Relaxed point defects in MnSb2O4 (P42/mbc)

Each is one defect in a periodic cell, named by the atoms that it adds and removes. Nearby atoms may have rearranged, and its site needn't be the most stable one. Unless it was free, the lattice is the bulk crystal's, which may come from another functional.

One interstitial H atom (HMn4O16Sb8, net moment 0.5 μB), relaxed in r2SCAN+U with the lattice free:
29
Lattice="-0.0004 0.0001 6.0145 8.8198 0.0347 6.0138 0.0348 8.598 6.0147" pbc="T T T"
H 0.93 2.204 2.99
O 1.152 3.145 2.998
O 2.857 1.539 4.479
O 5.569 0.954 6.005
Sb 1.556 1.551 6.001
Sb 5.804 2.892 6.012
O 1.252 3.468 6.007
Sb 2.909 5.674 6.006
O 2.839 1.528 7.54
O 7.238 2.76 7.517
O 1.563 5.832 7.515
O 5.081 1.408 9.011
Sb 7.051 1.464 9.017
Sb 3.391 2.872 9.008
Sb 5.975 5.726 9.014
Sb 1.62 7.156 9.013
O 3.555 7.325 9.012
O 7.231 2.769 10.508
Mn 8.802 4.347 10.528
O 1.565 5.829 10.51
O 6.026 7.114 10.495
Mn 4.378 8.537 10.56
O 7.545 5.21 12.022
Sb 7.334 7.138 12.021
O 3.187 7.611 12.019
Mn 8.802 4.348 13.514
O 6.028 7.117 13.549
Mn 4.377 8.538 13.479
O 7.909 5.515 15.029

One O vacancy (Mn12O47Sb24), relaxed in r2SCAN+U:
83
Lattice="0 8.7636 6.007 8.7636 0 6.007 17.5272 17.5272 6.007" pbc="T T T"
O 2.799 1.571 1.508
Sb 2.818 2.913 2.997
Sb 5.957 5.878 2.986
O 1.579 5.966 4.445
O 7.191 2.784 4.517
Mn 8.764 4.385 4.51
O 5.957 7.187 4.515
O 11.552 10.337 4.514
O 7.525 5.268 6.025
Sb 2.903 5.992 5.957
Sb 7.298 7.196 6.004
O 3.119 7.917 5.991
O 11.862 7.93 6.049
O 5.648 9.649 6.007
Sb 10.248 10.358 6.045
Sb 5.851 11.578 6.011
O 10.029 12.288 6.015
Sb 16.059 15.959 6.017
O 9.982 3.501 6.054
Sb 11.557 5.995 6.2
Mn 8.669 4.28 7.509
O 5.967 7.194 7.505
Mn 4.386 8.767 7.503
Mn 13.173 8.799 7.514
O 11.615 10.403 7.515
O 7.188 11.577 7.516
O 15.96 11.575 7.507
Mn 8.761 13.157 7.519
O 10.337 14.731 7.538
O 14.707 15.936 7.506
Mn 13.122 17.509 7.517
Sb 10.388 7.18 8.816
O 7.891 5.604 8.963
O 12.319 7.495 8.994
O 5.263 10.023 9.014
O 14.044 10.038 9.02
Sb 7.192 10.227 9.004
Sb 15.971 10.249 9.019
Sb 11.593 11.731 9.021
O 9.662 11.905 9.025
O 18.404 11.895 9.009
O 7.884 14.408 9.027
O 16.654 14.416 9.007
Sb 14.725 14.627 9.034
Sb 19.109 16.054 9.001
O 12.263 16.263 9.034
O 21.037 16.261 8.999
O 13.991 18.773 9.022
Sb 15.911 18.97 9.037
O 18.421 20.681 9.003
Sb 10.339 16.047 9.066
Mn 13.14 8.781 10.501
O 11.618 10.412 10.539
O 15.953 11.586 10.519
Mn 17.53 13.154 10.516
O 19.111 14.721 10.507
O 14.756 15.992 10.505
Mn 13.126 17.509 10.539
Mn 21.903 17.51 10.505
O 20.335 19.112 10.508
O 15.937 20.342 10.502
Mn 17.537 21.924 10.511
O 10.324 14.728 10.585
Sb 10.249 10.335 11.999
O 16.277 14.046 12.018
Sb 20.426 14.716 12.031
Sb 16.089 15.975 12.01
O 20.643 16.642 12.01
O 14.406 18.426 12.005
O 23.151 18.379 12.015
Sb 18.997 19.112 12.012
Sb 23.354 20.3 11.997
Sb 14.617 20.352 12.02
O 18.788 21.037 12.008
O 16.278 22.797 12.001
O 14.774 16.002 13.525
O 20.328 19.108 13.516
O 24.672 20.29 13.52
Mn 17.534 21.921 13.513
O 19.104 23.505 13.483
Sb 20.33 20.435 15.028
Sb 23.489 23.381 15.007
O 23.516 24.72 16.501
